Relaxed structures: I41/amd YSi2(001) on I4/mmm Hf3Te2(001)

8 cells of YSi2(001) on 9 of Hf3Te2(001), with [110] along [010]; the film is strained by −1.2% and −1.2% in the plane and +1.8% along its normal. The learned potential PET-MAD placed the film on the substrate, for up to three pairs of terminations. DFT then relaxed up to 6 Å on each side of the interface, with the rest of the substrate held and the rest of the film rigid, and the same atoms of each slab alone.

The interface (54 Hf, 64 Si, 36 Te and 32 Y atoms), relaxed in r2SCAN+rVV10:
186
Lattice="11.0402 0 0 0 11.0402 0 0 0 44.8" pbc="T T F"
Te 1.845 1.838 6.863
Te 5.525 1.838 6.863
Te 9.205 1.838 6.863
Te 1.845 5.519 6.863
Te 5.525 5.519 6.863
Te 9.205 5.519 6.863
Te 1.845 9.198 6.863
Te 5.525 9.198 6.863
Te 9.205 9.198 6.863
Hf 0.002 3.678 8.185
Hf 3.682 3.678 8.185
Hf 7.362 3.678 8.185
Hf 0.002 7.358 8.185
Hf 3.682 7.358 8.185
Hf 7.362 7.358 8.185
Hf 0.002 11.038 8.185
Hf 3.682 11.038 8.185
Hf 7.362 11.038 8.185
Hf 1.842 1.838 9.868
Hf 5.522 1.838 9.868
Hf 9.202 1.838 9.868
Hf 1.842 5.518 9.868
Hf 5.522 5.518 9.868
Hf 9.202 5.518 9.868
Hf 1.842 9.198 9.868
Hf 5.522 9.198 9.868
Hf 9.202 9.198 9.868
Hf 0 0 11.568
Hf 3.68 0 11.568
Hf 7.36 0 11.568
Hf 0 3.68 11.568
Hf 3.68 3.68 11.568
Hf 7.36 3.68 11.568
Hf 0 7.36 11.568
Hf 3.68 7.36 11.568
Hf 7.36 7.36 11.568
Te 1.84 1.84 12.883
Te 5.52 1.84 12.883
Te 9.2 1.84 12.883
Te 1.84 5.52 12.883
Te 5.52 5.52 12.883
Te 9.2 5.52 12.883
Te 1.84 9.2 12.883
Te 5.52 9.2 12.883
Te 9.2 9.2 12.883
Te 0 0 15.966
Te 3.68 0 15.966
Te 7.36 0 15.966
Te 0 3.68 15.966
Te 3.68 3.68 15.966
Te 7.36 3.68 15.966
Te 0 7.36 15.966
Te 3.68 7.36 15.966
Te 7.36 7.36 15.966
Hf 1.84 1.84 17.281
Hf 5.52 1.84 17.281
Hf 9.2 1.84 17.281
Hf 1.84 5.52 17.281
Hf 5.52 5.52 17.281
Hf 9.2 5.52 17.281
Hf 1.84 9.2 17.281
Hf 5.52 9.2 17.281
Hf 9.2 9.2 17.281
Hf 0.004 0.004 19.001
Hf 3.68 0.002 18.988
Hf 7.356 0.004 19.001
Hf 0.002 3.679 18.989
Hf 3.68 3.68 19.009
Hf 7.358 3.68 18.988
Hf 0.004 7.356 19.001
Hf 3.681 7.358 18.989
Hf 7.356 7.356 19.001
Hf 1.844 1.844 20.717
Hf 5.516 1.845 20.716
Hf 9.2 1.84 20.71
Hf 1.845 5.515 20.719
Hf 5.516 5.516 20.718
Hf 9.2 5.52 20.71
Hf 1.84 9.2 20.71
Hf 5.52 9.2 20.71
Hf 9.2 9.201 20.739
Te 0.009 0.008 22.032
Te 7.351 0.009 22.034
Te 7.366 3.68 22.007
Te 11.034 3.68 22.009
Te 0.008 7.352 22.031
Te 3.68 7.366 22.01
Te 7.353 7.352 22.031
Te 3.68 11.035 22.006
Te 3.681 3.679 22.08
Si 3.694 0.833 24.948
Si 0.901 3.626 24.949
Si 6.508 3.647 24.948
Si 3.714 6.44 24.948
Si 9.231 0.896 24.961
Si 9.219 6.373 24.96
Si 6.443 9.149 24.961
Si 0.966 9.161 24.96
Y 3.705 3.636 25.868
Y 0.949 0.88 26.114
Y 6.457 0.884 26.07
Y 0.953 6.388 26.079
Y 6.46 6.391 26.116
Y 9.225 9.156 26.102
Y 9.225 3.634 26.158
Y 3.705 9.157 26.157
Si 3.714 0.903 27.249
Si 0.972 3.644 27.249
Si 6.438 3.627 27.249
Si 3.697 6.37 27.249
Si 9.215 0.874 27.255
Si 9.234 6.396 27.254
Si 0.944 9.147 27.254
Si 6.466 9.166 27.255
Si 2.345 2.276 28.524
Si 7.83 2.257 28.526
Si 5.063 4.994 28.524
Si 10.617 5.012 28.526
Si 2.327 7.763 28.526
Si 7.839 7.77 28.522
Si 10.61 10.541 28.522
Si 5.083 10.55 28.526
Y 5.083 2.257 29.733
Y 10.61 2.258 29.724
Y 2.326 5.014 29.732
Y 7.839 5.012 29.724
Y 5.082 7.77 29.724
Y 10.603 7.777 29.716
Y 2.327 10.541 29.725
Y 7.846 10.534 29.717
Si 2.324 2.256 30.874
Si 7.844 2.256 30.874
Si 5.084 5.016 30.874
Si 10.604 5.016 30.874
Si 2.324 7.776 30.874
Si 7.844 7.776 30.874
Si 5.084 10.536 30.874
Si 10.604 10.536 30.874
Si 0.947 0.875 32.171
Si 6.467 0.875 32.171
Si 3.707 3.635 32.171
Si 9.227 3.635 32.171
Si 0.947 6.395 32.171
Si 6.467 6.395 32.171
Si 3.707 9.155 32.171
Si 9.227 9.155 32.171
Y 3.706 0.873 33.295
Y 9.226 0.873 33.295
Y 0.946 3.634 33.295
Y 6.466 3.634 33.295
Y 3.706 6.394 33.295
Y 9.226 6.394 33.295
Y 0.946 9.154 33.295
Y 6.466 9.154 33.295
Si 0.946 0.872 34.496
Si 6.466 0.872 34.496
Si 3.706 3.632 34.496
Si 9.226 3.632 34.496
Si 0.946 6.392 34.496
Si 6.466 6.392 34.496
Si 3.706 9.152 34.496
Si 9.226 9.152 34.496
Si 5.093 2.259 35.773
Si 10.613 2.259 35.773
Si 2.333 5.019 35.773
Si 7.853 5.019 35.773
Si 5.093 7.779 35.773
Si 10.613 7.779 35.773
Si 2.333 10.54 35.773
Si 7.853 10.54 35.773
Y 2.329 2.259 36.957
Y 7.849 2.259 36.957
Y 5.089 5.019 36.957
Y 10.61 5.019 36.957
Y 2.329 7.779 36.957
Y 7.849 7.779 36.957
Y 5.089 10.539 36.957
Y 10.61 10.539 36.957
Si 5.086 2.259 38.069
Si 10.606 2.259 38.069
Si 2.326 5.019 38.069
Si 7.846 5.019 38.069
Si 5.086 7.779 38.069
Si 10.606 7.779 38.069
Si 2.326 10.539 38.069
Si 7.846 10.539 38.069

The strained slab of I41/amd YSi2(001) alone (64 Si and 32 Y atoms), relaxed in r2SCAN+rVV10:
96
Lattice="11.0402 0 0 0 11.0402 0 0 0 26.88" pbc="T T F"
Si 3.702 0.875 6.904
Si 9.222 0.875 6.904
Si 0.942 3.635 6.904
Si 6.462 3.635 6.904
Si 3.702 6.395 6.904
Si 9.222 6.395 6.904
Si 0.942 9.155 6.904
Si 6.462 9.155 6.904
Y 0.943 0.874 8.044
Y 6.463 0.874 8.044
Y 3.703 3.635 8.044
Y 9.223 3.635 8.044
Y 0.943 6.395 8.044
Y 6.463 6.395 8.044
Y 3.703 9.155 8.044
Y 9.223 9.155 8.044
Si 3.704 0.875 9.185
Si 9.224 0.875 9.185
Si 0.944 3.635 9.185
Si 6.464 3.635 9.185
Si 3.704 6.395 9.185
Si 9.224 6.395 9.185
Si 0.944 9.155 9.185
Si 6.464 9.155 9.185
Si 2.322 2.253 10.453
Si 7.842 2.253 10.453
Si 5.082 5.013 10.453
Si 10.602 5.013 10.453
Si 2.322 7.773 10.453
Si 7.842 7.773 10.453
Si 5.082 10.534 10.453
Si 10.602 10.534 10.453
Y 5.082 2.254 11.642
Y 10.603 2.254 11.642
Y 2.322 5.014 11.642
Y 7.842 5.014 11.642
Y 5.082 7.774 11.642
Y 10.603 7.774 11.642
Y 2.322 10.534 11.642
Y 7.842 10.534 11.642
Si 2.322 2.254 12.787
Si 7.842 2.254 12.787
Si 5.082 5.014 12.787
Si 10.602 5.014 12.787
Si 2.322 7.774 12.787
Si 7.842 7.774 12.787
Si 5.082 10.534 12.787
Si 10.602 10.534 12.787
Si 0.945 0.873 14.084
Si 6.465 0.873 14.084
Si 3.705 3.633 14.084
Si 9.225 3.633 14.084
Si 0.945 6.393 14.084
Si 6.465 6.393 14.084
Si 3.705 9.153 14.084
Si 9.225 9.153 14.084
Y 3.704 0.872 15.208
Y 9.224 0.872 15.208
Y 0.944 3.632 15.208
Y 6.464 3.632 15.208
Y 3.704 6.392 15.208
Y 9.224 6.392 15.208
Y 0.944 9.152 15.208
Y 6.464 9.152 15.208
Si 0.944 0.87 16.409
Si 6.464 0.87 16.409
Si 3.704 3.63 16.409
Si 9.224 3.63 16.409
Si 0.944 6.39 16.409
Si 6.464 6.39 16.409
Si 3.704 9.15 16.409
Si 9.224 9.15 16.409
Si 5.091 2.258 17.686
Si 10.611 2.258 17.686
Si 2.331 5.018 17.686
Si 7.851 5.018 17.686
Si 5.091 7.778 17.686
Si 10.611 7.778 17.686
Si 2.331 10.538 17.686
Si 7.851 10.538 17.686
Y 2.327 2.258 18.869
Y 7.848 2.258 18.869
Y 5.088 5.018 18.869
Y 10.608 5.018 18.869
Y 2.327 7.778 18.869
Y 7.848 7.778 18.869
Y 5.088 10.538 18.869
Y 10.608 10.538 18.869
Si 5.084 2.257 19.981
Si 10.604 2.257 19.981
Si 2.324 5.017 19.981
Si 7.844 5.017 19.981
Si 5.084 7.778 19.981
Si 10.604 7.778 19.981
Si 2.324 10.537 19.981
Si 7.844 10.537 19.981
